Relaxed crystal structures

PbF2 (Pnma), relaxed in r2SCAN:
{"group": "Pnma", "cell": {"a": 6.419, "b": 3.884, "c": 7.683}, "sites": [["Pb", "4c", 0.2555, 0.25, 0.1043], ["F", "4c", 0.8595, 0.25, 0.0638], ["F", "4c", 0.4728, 0.25, 0.8481]]}

PbF3 (R-3m), relaxed in r2SCAN:
{"group": "R-3m", "cell": {"a": 7.388, "c": 7.477}, "sites": [["Pb", "3a", 0, 0, 0], ["Pb", "3b", 0, 0, 0.5], ["F", "18h", 0.1241, 0.8759, 0.178]]}

PbF3 (R-3), relaxed in r2SCAN:
{"group": "R-3", "cell": {"a": 7.23, "c": 7.34}, "sites": [["Pb", "3a", 0, 0, 0], ["Pb", "3b", 0, 0, 0.5], ["F", "18f", 0.0565, 0.2417, 0.1838]]}

PbF2 (P-62c), relaxed in r2SCAN:
{"group": "P-62c", "cell": {"a": 6.618, "c": 7.587}, "sites": [["Pb", "2b", 0, 0, 0.25], ["Pb", "4f", "1/3", "2/3", 0.0146], ["F", "6g", 0.2574, 0, 0], ["F", "6h", 0.0633, 0.6237, 0.25]]}

PbF2 (P-62c), relaxed in PBEsol:
{"group": "P-62c", "cell": {"a": 6.586, "c": 7.572}, "sites": [["Pb", "2b", 0, 0, 0.25], ["Pb", "4f", "1/3", "2/3", 0.0153], ["F", "6g", 0.2576, 0, 0], ["F", "6h", 0.0589, 0.6221, 0.25]]}

Pb2OF4 (C2/c), relaxed in r2SCAN:
{"group": "C2/c", "cell": {"a": 9.852, "b": 7.325, "c": 7.802, "beta": 114.02}, "sites": [["Pb", "4a", 0, 0, 0], ["Pb", "4e", 0, 0.5618, 0.25], ["O", "4e", 0, 0.9027, 0.25], ["F", "8f", 0.9866, 0.2928, 0.0412], ["F", "8f", 0.7653, 0.9755, 0.8728]]}

PbF3 (P1), relaxed in r2SCAN:
{"group": "P1", "cell": {"a": 5.005, "b": 4.95, "c": 4.913, "alpha": 95.4, "beta": 96.61, "gamma": 99.93}, "sites": [["Pb", "1a", 0, 0, 0], ["Pb", "1a", 0.4401, 0.551, 0.5247], ["F", "1a", 0.0839, 0.3265, 0.6237], ["F", "1a", 0.2019, 0.6237, 0.1708], ["F", "1a", 0.359, 0.9081, 0.7448], ["F", "1a", 0.4604, 0.1927, 0.2774], ["F", "1a", 0.6804, 0.5213, 0.889], ["F", "1a", 0.7976, 0.8033, 0.4599]]}
